Relaxed structures: CdS0.125Te0.875/Cd0.5Mg0.5Te on CdTe(001)

Each layer is strained to the substrate's lattice, and an alloy is one quasirandom cell.

A superlattice of the two layers (Cd36Mg12S4Te44), relaxed in r2SCAN:
96
Lattice="9.232 0 0 0 9.232 0 0 0 38.2818" pbc="T T T"
Cd 4.607 4.626 0.704
Cd 0.023 4.583 0.781
Cd 0.182 0.041 0.931
Cd 4.451 0.004 0.857
Te 6.899 0.043 2.332
S 2.35 0.043 2.382
Te 2.348 4.589 2.388
Te 6.897 4.573 2.358
Cd 2.337 7.086 3.78
Cd 2.466 2.167 3.914
Cd 6.912 6.936 3.893
Cd 6.752 2.291 4.039
Te 0.025 2.282 5.419
Te 0.037 6.943 5.44
S 4.581 2.281 5.459
Te 4.591 6.941 5.483
Cd 4.617 0.157 6.95
Cd 4.603 4.449 6.919
Cd 0.012 4.6 7.036
Cd 9.23 0.008 7.078
Te 2.341 0.02 8.64
Te 6.892 0.021 8.645
Te 2.339 4.594 8.632
Te 6.896 4.592 8.641
Cd 2.318 6.92 10.248
Cd 2.302 2.312 10.282
Cd 6.934 2.293 10.32
Cd 6.917 6.936 10.283
Te 0.025 2.276 11.943
Te 4.596 2.273 11.922
Te 0.024 6.96 11.937
Te 4.595 6.965 11.918
Cd 0.01 4.608 13.533
Cd 4.605 4.621 13.473
Cd 4.458 0.003 13.618
Cd 0.172 0.018 13.663
S 2.341 0.038 15.122
Te 6.902 0.026 15.09
Te 2.338 4.599 15.141
Te 6.892 4.588 15.123
Cd 2.343 7.096 16.545
Cd 2.44 2.164 16.646
Cd 6.892 6.939 16.687
Cd 6.767 2.286 16.777
Te 0.026 2.298 18.177
S 4.573 2.277 18.21
Te 0.041 6.927 18.199
Te 4.572 6.954 18.277
Mg 4.58 4.397 19.549
Mg 4.611 0.215 19.606
Mg 0.023 4.6 19.749
Cd 9.221 0.007 19.828
Te 6.865 4.611 21.202
Te 2.391 0.03 21.309
Te 6.825 0.008 21.315
Te 2.358 4.575 21.253
Mg 6.876 6.895 22.843
Cd 6.905 2.344 22.918
Cd 2.365 6.904 22.885
Cd 2.314 2.317 22.964
Te 9.199 6.917 24.433
Te 4.663 6.883 24.545
Te 4.622 2.341 24.604
Te 9.215 2.314 24.556
Cd 9.222 9.193 26.141
Mg 4.62 4.629 26.185
Cd 9.221 4.655 26.156
Cd 4.625 9.212 26.17
Te 6.897 4.622 27.797
Te 2.327 4.656 27.772
Te 2.299 9.196 27.801
Te 6.932 9.22 27.827
Cd 2.316 2.321 29.396
Mg 6.918 2.315 29.372
Mg 2.314 6.913 29.414
Mg 6.914 6.912 29.392
Te 4.658 2.319 31.027
Te 9.193 2.35 30.992
Te 4.624 6.912 30.999
Te 9.221 6.873 30.963
Mg 4.652 4.627 32.622
Mg 9.198 4.621 32.621
Mg 4.629 9.221 32.575
Cd 9.212 9.219 32.56
Te 2.305 4.631 34.144
Te 2.325 9.22 34.149
Te 6.9 9.182 34.208
Te 6.93 4.655 34.266
Cd 2.305 2.313 35.762
Cd 6.928 2.269 35.836
Cd 2.28 6.922 35.815
Mg 6.951 6.952 35.89
Te 0.036 2.268 37.449
Te 4.584 2.274 37.431
Te 4.612 6.972 37.427
Te 0.009 6.968 37.514
